Relaxed point defects in Sr2ScO3F (P4/nmm)

Each is one defect in a periodic cell, named by the atoms that it adds and removes. Nearby atoms may have rearranged, and its site needn't be the most stable one. Unless it was free, the lattice is the bulk crystal's, which may come from another functional.

O in place of one Sc atom (F16O49Sc15Sr32, charge +1, atomic moments summing to 1.8 μB), loosely relaxed in r2SCAN:
112
Lattice="8.0889 8.0889 0 -8.0889 8.0889 0 0 0 12.8762" pbc="T T T"
O -5.144 7.374 0.992
O -5.123 10.84 0.992
O -1.017 3.327 1.062
O -0.998 6.794 1.07
O 2.995 7.366 1.126
O 3.021 10.811 1.115
O -1.03 11.414 1.069
O -1.007 14.868 1.068
Sr -2.993 5.058 1.331
Sr 0.979 5.09 1.327
Sr -3.079 9.101 1.283
Sr 1.037 9.101 1.327
Sr 0.969 13.108 1.327
Sr -3.006 13.154 1.326
Sr 1.009 1.017 1.379
Sr 4.991 9.087 1.385
Sc -5.073 7.113 2.981
Sc -5.072 11.087 2.985
O -1.009 1.011 3.086
Sc -1.019 3.084 3.055
O 3.023 5.049 3.095
Sc -1.025 7.045 3.059
Sc 3.022 7.118 3.114
O -1.031 9.102 3.08
Sc 3.025 11.079 3.1
Sc -1.027 11.159 3.058
O 3.026 13.149 3.082
Sc -1.019 15.114 3.062
O 1.005 3.026 3.33
O -7.083 7.084 3.342
O -3.059 7.081 3.309
O -3.06 11.119 3.322
O -3.034 3.037 3.392
O 0.994 7.076 3.408
O 5.054 7.074 3.391
O 0.997 11.125 3.389
O -5.082 9.1 3.519
O -1.023 5.06 3.625
O -1.021 13.14 3.637
O 3.039 9.1 3.693
Sr 0.922 1.013 4.856
Sr 1.111 5.012 4.884
Sr 4.94 5.019 4.893
Sr -3.145 5.089 4.891
Sr -3.005 9.099 4.867
Sr 0.871 9.104 4.882
Sr 5.205 9.105 4.898
Sr 1.122 13.181 4.881
F -1.105 7.454 5.541
F -1.086 10.738 5.54
F -0.96 2.665 5.558
F 3.014 3.34 5.596
F 3.045 6.653 5.554
F -5.05 6.756 5.598
F 7.116 7.462 5.56
F 3.046 11.544 5.555
F 1.572 9.104 7.224
F -2.613 4.904 7.321
F 0.619 4.953 7.305
F -6.904 9.08 7.257
F -3.537 9.104 7.309
F -2.594 13.266 7.312
F 0.646 13.257 7.308
F 5.07 9.136 7.426
Sr -1.042 6.93 7.942
Sr 3.121 7.182 7.949
Sr -1.034 11.268 7.939
Sr -0.904 3.058 8.006
Sr 3.131 11.025 7.953
Sr -0.88 15.143 8.002
Sr -5.206 7.272 8.052
Sr -5.214 10.917 8.053
O 3.045 5.077 9.206
O -1.015 9.101 9.168
O 3.049 13.12 9.226
O 1.031 7.112 9.342
O 1.033 11.092 9.341
O -2.908 2.995 9.537
O -3.069 7.082 9.455
O 5.181 7.118 9.476
O -3.069 11.12 9.461
O 1 3.119 9.651
Sc 5.02 5.061 9.749
Sc 0.984 9.102 9.741
O 3.06 9.099 9.721
O -0.997 13.093 9.748
O 1.018 15.085 9.667
O -0.823 1.006 9.781
Sc -3.068 5.057 9.771
O -1 5.117 9.754
Sc 1.066 5.143 9.8
Sc -2.955 9.1 9.791
Sc 1.067 13.057 9.809
O -5.033 9.103 9.921
Sc 5.03 9.094 9.915
O 0.465 1.013 10.365
Sr 2.989 3.119 11.462
Sr -1.084 3.195 11.53
Sr -5.095 7.002 11.466
Sr -1.118 15.02 11.536
Sr -0.986 7.124 11.565
Sr 3.049 7.096 11.621
Sr -0.977 11.081 11.563
Sr 3.037 11.11 11.614
O 0.794 9.097 11.741
O 0.378 1.014 11.764
O -3.275 5.007 11.776
O 4.815 5.124 11.759
O 1.28 5.222 11.792
O -2.635 9.102 11.768
O 1.277 12.967 11.799
O 5.123 9.048 11.868

O in place of one Sc atom (F16O49Sc15Sr32, charge -1), loosely relaxed in r2SCAN:
112
Lattice="8.0889 8.0889 0 -8.0889 8.0889 0 0 0 12.8762" pbc="T T T"
O 3.043 7.34 1.045
O -1.087 14.83 1.042
O -1.007 3.359 1.114
O -0.998 6.755 1.088
O -4.991 7.397 1.086
O 3.046 10.762 1.062
O -4.986 10.897 1.133
O -1.048 11.417 1.096
Sr 0.966 5.019 1.327
Sr -3.003 5.065 1.301
Sr -3.069 9.122 1.339
Sr 1.037 9.074 1.334
Sr 5.065 9.095 1.274
Sr -3.042 13.101 1.267
Sr 0.934 13.156 1.344
Sr -6.984 9.147 1.499
Sc -5.048 7.111 3.043
Sc 3.04 7.115 3.037
Sc 3.033 11.064 3.035
Sc -1.034 15.109 3.012
Sc -1.028 3.083 3.089
O 3.038 5.068 3.128
Sc -1.01 7.027 3.075
O -1.011 9.091 3.096
O 7.046 9.091 3.08
Sc -5.031 11.102 3.121
Sc -1.018 11.157 3.079
O 3.025 13.132 3.068
O 0.999 15.152 3.322
O 1.011 3.05 3.389
O -3.032 7.076 3.401
O 1.019 7.072 3.368
O 5.05 7.075 3.388
O 1.011 11.115 3.363
O 5.041 11.118 3.384
O -3.022 11.118 3.459
O -5.061 9.097 3.632
O 3.03 9.089 3.629
O -1.004 13.145 3.646
O -1.015 5.057 3.69
Sr 0.873 0.979 4.835
Sr -3.194 5.067 4.858
Sr 1.134 5.071 4.897
Sr 4.965 5.076 4.91
Sr -2.938 9.079 4.913
Sr 0.92 9.095 4.892
Sr 5.147 9.074 4.879
Sr 1.123 13.147 4.879
F -1.044 2.637 5.502
F 3.057 3.458 5.598
F -5.091 6.659 5.6
F 3.037 6.72 5.591
F -0.969 7.474 5.569
F 7.08 7.456 5.594
F -0.976 10.707 5.584
F 3.016 11.477 5.562
F -6.463 9.073 7.024
F -2.699 5.155 7.231
F 0.595 5.076 7.319
F -3.312 9.04 7.334
F 1.451 9.047 7.32
F 4.683 9.113 7.328
F 0.626 13.08 7.288
F -2.604 13.2 7.308
Sr -1.182 3.295 7.834
Sr -1.08 7.016 7.994
Sr 3.062 7.155 8.004
Sr -5.086 10.86 8.025
Sr 2.976 11.044 7.992
Sr -1.007 11.218 8.013
Sr -0.905 15.022 8.026
Sr -5.174 7.275 8.128
O -0.921 1.182 9.051
O 2.974 4.972 9.214
O -0.973 9.08 9.256
O 3.021 13.12 9.274
O 0.754 2.898 9.363
O -2.995 11.131 9.449
O 5.026 11.12 9.392
O 0.458 1.445 9.477
O 5.124 7.11 9.478
O 1.026 11.08 9.533
O 1.038 7.037 9.552
O -3.025 7.075 9.581
O 0.944 15.08 9.595
O -1.036 5.057 9.674
Sc 5.011 5.032 9.828
Sc 0.991 5.059 9.757
Sc 5.054 9.135 9.814
O -4.966 9.172 9.806
O -1.029 13.09 9.821
Sc -3.108 5.063 9.876
Sc -2.988 9.113 9.856
Sc 0.967 9.083 9.872
O 3.054 9.06 9.862
Sc 1.045 13.13 9.893
Sr 2.987 6.953 11.543
Sr 7.298 7.314 11.521
Sr -5.426 7.422 11.511
Sr -0.833 2.915 11.594
Sr -1.085 7.098 11.565
Sr -5.178 10.995 11.566
Sr -1.022 11.097 11.571
Sr 3.05 11.207 11.574
O 1.204 4.918 11.745
O 5.486 9.155 11.745
O -3.207 4.889 11.83
O 4.621 4.997 11.778
O 0.672 9.054 11.838
O -2.7 9.151 11.845
O 1.295 13.094 11.873
O 0.838 1.038 12.13

O in place of one Sc atom (F16O49Sc15Sr32, charge -3), loosely relaxed in r2SCAN:
112
Lattice="8.0889 8.0889 0 -8.0889 8.0889 0 0 0 12.8762" pbc="T T T"
O 2.997 3.316 1.002
O -1.061 2.865 1.063
O -4.922 6.658 1.121
O 3.065 6.737 1.079
O -1.052 7.387 1.102
O 7.016 7.364 1.097
O -1.016 10.771 1.067
O 3.074 11.472 1.103
Sr 5.05 5.056 1.222
Sr 5.095 9.097 1.167
Sr -3.009 5.055 1.283
Sr 1.08 5.08 1.321
Sr -3.042 9.078 1.274
Sr 0.968 9.096 1.29
Sr 1.106 13.137 1.321
Sr 0.908 1.008 1.431
Sc 3.035 3.075 2.97
Sc 3.063 7.038 3.046
Sc 7.061 7.102 3.049
O 3.068 9.101 3.045
Sc -1.012 11.071 3.036
Sc -1.015 3.015 3.055
O -0.991 5.068 3.119
Sc -5.024 7.007 3.065
Sc -1.01 7.128 3.079
O -5.046 9.092 3.064
Sc 3.065 11.165 3.069
O -1.011 13.129 3.061
O 1.031 7.085 3.331
O -3.041 11.113 3.332
O 1.025 11.119 3.332
O 1.019 15.147 3.327
O 1.019 3.046 3.352
O -3.013 3.052 3.438
O 5.062 7.062 3.438
O -3.019 7.079 3.462
O -0.991 1.017 3.605
O 3.033 5.043 3.602
O -1.002 9.105 3.662
O 3.041 13.134 3.719
Sr -6.947 9.111 4.844
Sr 0.942 5.04 4.889
Sr -2.891 5.054 4.925
Sr -3.167 9.131 4.873
Sr 1.143 9.094 4.853
Sr 4.99 9.093 4.879
Sr -2.933 13.118 4.863
Sr 0.892 13.146 4.877
F -0.933 6.684 5.533
F 3.03 7.455 5.536
F 3.043 10.69 5.536
F -1.012 11.506 5.501
F -0.948 3.441 5.618
F -5.081 7.509 5.568
F -5.073 10.738 5.601
F -0.997 14.745 5.589
F 0.577 1.001 7.135
F 4.617 4.996 7.216
F -2.615 9.127 7.228
F 0.583 9.108 7.194
F 5.528 9.138 7.244
F 1.464 13.114 7.23
F 1.42 5.028 7.289
F -3.348 5.058 7.312
Sr -1.036 11.036 7.945
Sr 3.138 6.957 7.989
Sr -1.006 7.183 7.952
Sr 3.134 11.221 7.966
Sr -0.836 2.851 8.117
Sr 2.983 3.119 8.101
Sr -5.168 7.136 8.058
Sr 7.192 7.259 8.088
O 3.055 9.109 9.164
O -0.992 13.13 9.171
O -0.978 5.094 9.257
O 1.057 7.118 9.338
O -4.942 9.16 9.278
O 1.037 11.087 9.334
O -3.02 7.084 9.413
O 5.096 7.115 9.51
O -2.972 11.16 9.52
O 1.054 15.035 9.517
O -2.956 3.016 9.55
O -0.981 9.096 9.638
O 1.009 3.165 9.687
Sc -2.98 5.073 9.746
Sc 1.064 9.106 9.718
Sc 1.005 13.097 9.736
O 3.074 13.081 9.704
O -0.985 0.99 9.771
Sc 1.027 5.13 9.834
O 3.09 5.137 9.798
Sc -3.046 9.117 9.769
Sc -2.925 13.18 9.921
Sc 4.948 9.098 10.021
O 6.659 9.216 11.176
Sr -5.408 10.564 11.379
Sr -0.923 3.387 11.515
Sr -5.035 7.082 11.481
Sr -1.064 7.185 11.526
Sr -0.986 11.105 11.519
Sr -0.492 15.196 11.544
Sr 2.873 7.083 11.564
Sr 2.907 11.18 11.552
O 1.064 9.107 11.747
O -2.75 5.166 11.764
O 0.727 5.356 11.835
O -3.174 8.991 11.78
O 0.898 12.939 11.788
O -2.463 13.164 11.835
O 4.138 9.115 11.899
O -6.628 8.684 12.178

O in place of one Sc atom (F16O49Sc15Sr32, charge -5), relaxed in r2SCAN:
112
Lattice="8.0889 8.0889 0 -8.0889 8.0889 0 0 0 12.8762" pbc="T T T"
O 3.197 11.381 1.042
O -1.16 2.757 1.079
O 3.148 3.6 1.108
O -4.588 6.836 1.077
O 2.98 6.846 1.128
O -1.004 7.35 1.073
O 6.381 7.357 1.148
O -1.097 10.688 1.055
Sr 1.198 13.253 1.092
Sr -2.931 5.012 1.175
Sr -3.072 9.007 1.241
Sr 4.915 9.24 1.238
Sr 0.826 0.936 1.33
Sr 1.075 5.076 1.265
Sr 5.041 5.188 1.26
Sr 0.941 9.088 1.263
Sc -1.034 2.995 3.029
Sc 3.053 3.127 3.005
Sc -4.998 7.047 2.97
Sc 6.961 7.13 2.998
O -5.038 9.129 3.02
Sc -1.038 11.092 2.98
Sc 3.034 11.205 3.023
O -1.064 13.159 3.038
O -1.019 5.065 3.072
Sc -1.024 7.129 3.075
Sc 3.032 7.06 3.126
O 3.017 9.13 3.08
O 0.992 15.17 3.228
O 1.007 3.062 3.322
O 1 11.137 3.279
O -3.044 3.049 3.434
O 0.999 7.095 3.397
O -3.036 11.139 3.43
O -3.018 7.112 3.523
O -5.054 5.081 3.603
O -1.018 9.117 3.624
O 7.064 9.104 3.621
O 3.025 5.078 3.72
O 5.017 7.077 3.653
Sr -6.947 9.078 4.771
Sr 1.093 9.17 4.841
Sr 0.884 13.197 4.778
Sr 0.882 5.029 4.872
Sr -2.933 5.065 4.876
Sr -3.18 9.134 4.867
Sr 4.959 9.15 4.912
Sr -2.892 13.116 4.921
F -0.983 6.652 5.525
F 3.009 10.774 5.503
F -0.943 11.506 5.506
F -1.017 3.443 5.6
F -5.104 7.533 5.591
F 2.953 7.597 5.564
F -5.101 10.712 5.557
F -0.942 14.699 5.67
F 0.567 1.028 7.056
F 1.503 13.181 7.12
F 1.476 5.087 7.212
F -3.452 5.185 7.228
F -2.597 9.119 7.214
F 0.479 9.081 7.159
F 4.661 4.964 7.277
F 5.484 9.102 7.271
Sr 3.091 6.973 7.933
Sr -1.069 7.187 7.934
Sr -1.037 11.036 7.937
Sr 3.103 11.289 7.93
Sr 2.934 3.017 8.041
Sr -0.862 2.799 8.101
Sr -5.131 6.972 8.104
Sr 7.306 7.308 8.165
O -0.993 5.083 9.131
O 3.029 9.11 9.123
O -4.945 9.063 9.186
O 1.039 11.081 9.171
O 1.005 7.139 9.284
O -0.98 13.101 9.252
O -3.005 3.029 9.392
O 5.084 7.085 9.389
O -3.037 11.141 9.434
O 1.054 3.188 9.486
O -2.969 7.06 9.53
O 1.044 14.984 9.63
Sc 0.99 5.122 9.721
O 3.064 5.161 9.703
O -0.998 9.127 9.718
Sc 1.054 9.119 9.701
Sc -2.965 13.166 9.73
Sc -3.091 9.101 9.793
Sc 5.015 9.112 9.795
O 3.078 13.012 9.769
Sc -2.94 5.028 9.864
O 6.997 9.088 9.885
Sc 1 13.021 9.916
Sr -5.61 7.818 11.413
Sr -0.598 2.881 11.457
Sr 3.063 3.192 11.503
Sr -0.99 7.049 11.489
Sr 2.983 7.081 11.525
Sr -1.174 11.05 11.537
Sr 2.985 11.053 11.502
Sr 6.997 7.148 11.577
O 1.269 9.008 11.725
O -2.781 13.143 11.745
O -2.427 4.96 11.762
O 0.884 5.317 11.751
O 4.585 9.032 11.757
O -3.271 9.299 11.779
O 0.841 12.357 11.783
O 1.396 1.793 12.196
O 0.806 15.18 12.852

O in place of one Sc atom (F16O49Sc15Sr32, charge -2, atomic moments summing to 0.9 μB), loosely relaxed in r2SCAN:
112
Lattice="8.0889 8.0889 0 -8.0889 8.0889 0 0 0 12.8762" pbc="T T T"
O -1.054 3.358 1.086
O -1.008 6.762 1.102
O -5.012 7.375 1.101
O 3.082 7.409 1.083
O -4.997 10.814 1.103
O 3.1 10.804 1.083
O -1.02 11.426 1.096
O -1.007 14.859 1.074
Sr 0.959 5.04 1.348
Sr -3.007 5.08 1.29
Sr -3.063 9.099 1.336
Sr 5.09 9.105 1.285
Sr -2.993 13.123 1.287
Sr 1.086 9.102 1.352
Sr 0.963 13.15 1.351
Sr -6.994 9.097 1.464
Sc -1.017 3.091 3.062
O -5.04 5.053 3.089
O 3.052 5.059 3.083
Sc -0.999 7.04 3.079
Sc -5.035 7.112 3.069
Sc 3.062 7.122 3.06
O -0.991 9.097 3.095
O 7.074 9.102 3.097
Sc -5.03 11.087 3.066
Sc 3.063 11.078 3.064
Sc -1.001 11.154 3.074
Sc -1.01 15.114 3.053
O 1.021 3.046 3.343
O -3.022 3.038 3.427
O -7.067 7.069 3.359
O -3.02 7.085 3.412
O 1.033 7.08 3.371
O 5.07 7.073 3.403
O -3.017 11.112 3.421
O 1.032 11.115 3.359
O -5.054 9.1 3.644
O 3.053 9.099 3.649
O -0.995 13.136 3.637
O -0.996 5.064 3.659
Sr 0.889 1.011 4.863
Sr 1.144 5.048 4.883
Sr 4.96 5.047 4.898
Sr -3.143 5.07 4.9
Sr -2.934 9.099 4.917
Sr 0.936 9.1 4.904
Sr 5.199 9.095 4.904
Sr 1.135 13.149 4.882
F -0.959 2.716 5.539
F 7.122 7.395 5.546
F 3.041 3.447 5.609
F -5.061 6.669 5.611
F 3.028 6.657 5.561
F -0.986 7.492 5.56
F -0.979 10.712 5.56
F 3.012 11.542 5.556
F -6.5 9.11 7.084
F 4.222 9.102 7.09
F -2.561 5.106 7.26
F 0.658 5.213 7.281
F -3.298 9.123 7.33
F 1.28 9.072 7.35
F 0.666 12.983 7.276
F -2.545 13.098 7.259
Sr -0.922 3.339 7.971
Sr -1.014 7.046 8.017
Sr 3.008 7.151 7.995
Sr 2.993 11.048 7.991
Sr -1.014 11.159 8.026
Sr -0.884 14.866 7.999
Sr -5.173 7.305 8.135
Sr -5.127 10.886 8.114
O 6.594 9.096 8.199
O 3.032 5.048 9.266
O -0.969 9.094 9.337
O 3.041 13.134 9.267
O -0.744 1.091 9.403
O -2.987 3.046 9.465
O 0.956 3.119 9.541
O -3.011 7.083 9.494
O 1.051 7.096 9.55
O 5.135 7.075 9.473
O -3.01 11.114 9.523
O 1.051 11.082 9.535
O 0.96 15.048 9.577
O -1.004 5.134 9.794
O -4.956 9.092 9.838
O 3.077 9.089 9.833
Sc 5.09 9.11 9.779
O -1.004 13.042 9.81
Sc 5.02 5.026 9.885
Sc -3.077 5.089 9.859
Sc 1.053 5.097 9.884
Sc -2.984 9.096 9.892
Sc 0.997 9.096 9.89
Sc 1.063 13.102 9.896
Sr 2.728 2.781 11.519
Sr -0.832 2.867 11.525
Sr -5.284 7.251 11.511
Sr -0.774 15.385 11.508
Sr 3.082 7.005 11.578
Sr -1.024 7.112 11.58
Sr -1.016 11.07 11.575
Sr 3.083 11.197 11.569
O -3.355 5.07 11.82
O 4.732 5.086 11.833
O 5.435 9.115 11.766
O 1.276 5.079 11.862
O -2.661 9.079 11.874
O 0.732 9.094 11.87
O 1.317 13.101 11.878
O 0.812 1.066 12.076

O in place of one Sc atom (F16O49Sc15Sr32, charge -4, atomic moments summing to 0.9 μB), relaxed in r2SCAN:
112
Lattice="8.0889 8.0889 0 -8.0889 8.0889 0 0 0 12.8762" pbc="T T T"
O 0.628 15.173 0.198
O -4.748 6.81 1.006
O -1.156 2.773 1.098
O 3.165 3.572 1.114
O 3.035 6.827 1.094
O -1.018 7.386 1.052
O 6.609 7.383 1.069
O -1.08 10.742 1.063
O 3.2 11.353 1.053
Sr -2.964 5.03 1.17
Sr 5.075 5.175 1.243
Sr 4.963 9.208 1.229
Sr 1.163 13.096 1.195
Sr 1.081 5.076 1.265
Sr -3.062 9.05 1.251
Sr 0.952 9.095 1.255
Sr 0.856 1.08 1.418
Sc -5.023 7.051 2.935
Sc 3.07 3.142 3.029
Sc -1.025 7.138 3.044
Sc 7.043 7.13 3.011
O -5.04 9.138 3.021
Sc -1.029 11.092 3.009
Sc 3.059 11.18 3.044
O -1.012 13.163 3.03
Sc -1.044 3.022 3.055
O -1.027 5.081 3.066
Sc 3.045 7.054 3.083
O 3.04 9.116 3.079
O 1.014 3.08 3.308
O -7.073 7.095 3.297
O 1.007 7.094 3.341
O 1.017 11.132 3.267
O -3.033 7.116 3.429
O -3.037 3.047 3.475
O 5.055 7.079 3.501
O -3.022 11.151 3.455
O -1 1.023 3.611
O -5.055 5.08 3.566
O -1.013 9.117 3.625
O 3.037 5.09 3.723
Sr -6.931 9.095 4.806
Sr 1.107 9.142 4.831
Sr 0.918 13.194 4.813
Sr -2.941 5.097 4.868
Sr 0.886 5.054 4.866
Sr -3.175 9.111 4.869
Sr 4.977 9.117 4.895
Sr -2.886 13.151 4.912
F -0.999 6.686 5.506
F 2.996 7.554 5.533
F 2.986 10.774 5.497
F -0.928 11.543 5.511
F -0.993 3.457 5.581
F -5.075 7.518 5.606
F -5.094 10.703 5.562
F -0.96 14.764 5.584
F 0.629 1.011 7.104
F 0.475 9.075 7.149
F 1.461 5.067 7.214
F -3.495 5.189 7.212
F -2.631 9.112 7.233
F 5.514 9.085 7.249
F 1.424 13.251 7.191
F 4.672 4.966 7.277
Sr 3.076 6.958 7.928
Sr -1.074 7.188 7.937
Sr -1.047 11.024 7.94
Sr 3.084 11.295 7.927
Sr -0.862 2.803 8.09
Sr 2.91 2.975 8.058
Sr -5.15 6.996 8.142
Sr -0.775 15.383 8.137
O -1.005 5.079 9.129
O 3.024 9.104 9.1
O 1.031 11.076 9.194
O 1 7.132 9.297
O -4.981 9.048 9.304
O -0.988 13.096 9.262
O -3.024 3.032 9.381
O 5.089 7.077 9.38
O -3.05 11.125 9.434
O 1.035 3.177 9.508
O -2.975 7.06 9.521
Sc 0.979 5.113 9.724
O 3.051 5.142 9.692
O -0.999 9.123 9.733
Sc 1.056 9.112 9.708
Sc -2.984 13.148 9.708
Sc -3.093 9.093 9.817
Sc 5.004 9.114 9.762
O 6.986 9.088 9.84
O 3.064 13.036 9.75
O 0.984 15 9.752
Sc -2.95 5.03 9.854
Sc 0.997 13.02 9.909
Sr 6.969 7.14 11.442
Sr -0.626 2.858 11.453
Sr 3.029 3.159 11.491
Sr -0.998 7.036 11.485
Sr 2.989 7.07 11.507
Sr -5.624 7.791 11.468
Sr -1.157 11.068 11.527
Sr 3.007 11.059 11.502
O 1.291 9.031 11.726
O 4.626 9.015 11.741
O -2.787 13.163 11.727
O -2.459 4.95 11.76
O 0.878 5.299 11.755
O -3.278 9.289 11.797
O 0.864 12.436 11.805
O 1.362 1.71 12.196

Sr in place of one F atom (F15O48Sc16Sr33, charge +1), loosely relaxed in r2SCAN:
112
Lattice="8.0889 8.0889 0 -8.0889 8.0889 0 0 0 12.8762" pbc="T T T"
O -1.011 2.665 1.027
O 2.975 3.318 1.001
O -1.046 7.452 1.043
O -0.965 10.865 0.986
O 3.01 11.547 1.021
O 3.143 6.781 1.079
Sr 0.98 1.028 1.241
O -5.303 6.915 1.178
O 7.23 7.312 1.191
Sr 1.015 13.167 1.243
Sr 1.074 5.105 1.323
Sr 5.029 5.05 1.326
Sr -3.012 9.131 1.347
Sr 0.971 9.104 1.319
Sr -3.158 5.161 1.359
Sr 5.167 9.046 1.364
Sc -1.024 11.059 2.944
Sc -1.054 3.068 2.964
Sc 3.032 3.132 2.97
O -1.087 5.114 3.023
Sc -1.041 7.151 3.002
Sc 3.042 11.162 2.965
Sc 3.081 7.057 3.053
O 3.118 9.109 3.057
O -0.921 13.116 3.123
Sc -5.148 7.094 3.175
O -5.154 9.168 3.199
O 1.014 10.972 3.239
O -3.036 11.139 3.197
Sc -0.95 15.195 3.184
O 0.983 3.235 3.252
O -3.101 7.132 3.306
O 1.017 7.108 3.276
O -3.052 3.092 3.353
O 5.122 7.067 3.491
O -1.01 1.07 3.582
O 3.047 5.087 3.579
O -1.048 9.111 3.578
O 2.961 13.146 3.582
O -7.096 7.127 3.982
Sr 1.052 1.472 4.782
Sr 0.877 12.731 4.781
Sr -2.942 5.124 4.854
Sr 0.908 5.162 4.866
Sr 1.081 9.057 4.858
Sr -3.104 9.179 4.883
Sr 4.925 9.169 4.873
Sr -2.986 13.043 4.907
F -0.992 3.523 5.51
F -0.978 6.772 5.54
F 2.934 7.463 5.547
F 2.905 10.775 5.527
F -4.818 11.004 5.517
F -1.133 11.293 5.545
F -4.732 7.338 5.666
F -1.058 14.383 5.802
Sr -7.007 7.108 6.44
F 1.318 12.866 7.215
F -3.319 5.021 7.305
F 1.398 5.133 7.325
F 0.633 9.11 7.32
F 4.671 5.216 7.365
F -2.693 8.969 7.361
F 5.139 9.135 7.351
Sr -1.049 2.954 7.959
Sr 3.002 3.142 8.011
Sr 2.978 7.02 8.022
Sr -0.93 7.204 8.026
Sr -0.989 11.041 8.029
Sr 3.088 11.22 7.995
Sr -4.591 7.097 8.135
Sr 6.648 7.174 8.085
O -7.052 7.071 8.91
O -0.999 5.055 9.247
O 3.019 9.151 9.296
O -1.033 13.192 9.318
O -5.011 9.089 9.429
O -3.02 11.139 9.5
O 0.966 3.002 9.568
O -3.025 3.053 9.594
O 1.018 7.104 9.584
Sc -7.082 9.037 9.636
O 1.053 11.2 9.556
O -4.999 5.185 9.708
O -2.845 7.119 9.672
O 4.893 7.082 9.667
O 7.021 9.01 9.726
Sc 1.011 13.241 9.704
O -0.973 9.202 9.84
Sc 0.959 5.048 9.858
O 3.007 4.995 9.85
Sc -2.945 5.062 9.901
Sc 4.974 9.13 9.901
Sc 1.071 9.151 9.882
Sc -3.034 13.133 9.917
Sc -3.016 9.16 9.963
Sr -1.01 3.048 11.538
Sr -5.171 10.99 11.495
Sr 3.061 11.125 11.546
Sr -0.916 11.288 11.505
Sr -0.988 7.033 11.565
Sr -5.097 7.147 11.623
Sr 3.03 7.15 11.568
Sr 7.084 7.097 11.626
O -6.937 8.902 11.7
O 0.827 13.395 11.705
O 0.663 5.055 11.828
O 1.38 9.153 11.841
O -2.755 5.06 11.87
O -3.408 9.12 11.894
O 4.787 9.137 11.875
O -2.634 13.167 11.859

Sr in place of one F atom (F15O48Sc16Sr33, charge +3), relaxed in r2SCAN:
112
Lattice="8.0889 8.0889 0 -8.0889 8.0889 0 0 0 12.8762" pbc="T T T"
O -0.767 3.27 0.982
O 2.797 3.281 0.987
O -4.612 6.993 0.999
O 6.626 6.999 0.997
O -1.247 7.076 1.133
O 3.265 7.078 1.14
O -0.747 11.093 1.093
O 2.766 11.085 1.1
Sr 1.014 1.219 1.208
Sr -2.991 5.095 1.32
Sr 5.003 5.094 1.316
Sr 1.015 5.18 1.321
Sr -2.971 9.057 1.301
Sr 4.986 9.057 1.309
Sr 1.015 13.046 1.274
Sr 1.004 9.118 1.378
Sc -0.999 3.123 2.912
Sc 3.019 3.125 2.92
O -7.083 7.111 2.892
Sc -5.006 7.083 2.901
Sc 7.021 7.083 2.898
O -1.033 1.064 3.075
Sc -1.059 7.103 3.14
Sc 3.079 7.1 3.148
O -5.043 9.153 3.059
Sc -0.974 11.132 3.082
Sc 2.992 11.132 3.09
O -3.02 3.084 3.209
O 1.01 7.084 3.162
O -3.049 11.173 3.207
O 1.007 3.139 3.385
O -5.093 5.096 3.396
O -1.037 9.121 3.424
O 3.057 9.12 3.435
O -0.979 13.185 3.392
O -1.058 5.068 3.543
O 3.078 5.068 3.555
O -3.086 7.126 3.653
O 5.106 7.125 3.668
O 1.009 11.139 3.673
Sr -7.083 9.074 4.341
Sr -3.107 5.025 4.856
Sr 1.01 5.192 4.894
Sr 1.008 9.007 4.934
Sr -3.112 9.225 4.882
Sr 5.132 9.225 4.884
Sr -2.96 13.112 4.859
Sr 1.008 13.302 4.864
F -0.619 7.108 5.59
F 2.626 7.102 5.602
F 3.55 11.15 5.648
F -1.528 11.151 5.649
F -5.634 7.307 5.702
F -0.389 15.389 5.731
F -5.427 10.233 5.927
F -0.587 2.111 5.968
Sr -7.031 8.756 7.161
F -2.791 5.291 7.308
F 4.823 5.316 7.312
F -2.889 8.654 7.293
F 4.92 8.675 7.304
F 1.025 12.657 7.258
F 1.005 4.799 7.36
F 1.008 9.38 7.41
Sr -1.03 3.29 8.04
Sr 3.058 3.311 8.025
Sr -4.686 6.888 7.967
Sr 6.724 6.926 7.979
Sr -1.035 7.112 8.017
Sr 3.062 7.123 8.023
Sr -0.901 11.07 8.012
Sr 2.927 11.06 8.014
O -7.074 7.127 8.948
O -0.896 1.032 9.134
O -5.174 9.119 9.062
O -3.022 3.046 9.32
O 1.01 7.1 9.342
O -3.046 11.139 9.313
O -1.016 13.139 9.459
O 3.041 13.127 9.464
O -1.054 9.107 9.612
O 3.068 9.106 9.62
O 1.022 3.016 9.666
O -1.022 5.116 9.661
O 3.048 5.126 9.651
Sc 1.013 13.208 9.737
O -3.078 7.078 9.784
O 5.099 7.084 9.796
Sc -3.103 9.137 9.767
Sc 5.115 9.139 9.793
O 1.007 11.147 9.783
Sc -3.049 5.022 9.903
Sc 1.014 5.128 9.881
Sc -7.073 9.074 9.934
Sc 1.007 9.09 9.868
Sc -3.013 13.118 9.896
Sr -1.113 3.143 11.545
Sr 3.137 3.157 11.546
Sr -1.038 11.084 11.546
Sr -5.034 6.999 11.587
Sr -0.956 7.126 11.564
Sr 2.977 7.121 11.57
Sr 3.056 11.09 11.551
Sr -1.023 15.094 11.585
O -3.239 9.357 11.749
O 1.009 13.491 11.728
O -3.126 4.76 11.845
O 1.016 5.385 11.826
O -7.063 8.74 11.816
O 1.009 8.859 11.848
O 5.231 9.373 11.769
O -2.936 12.847 11.839
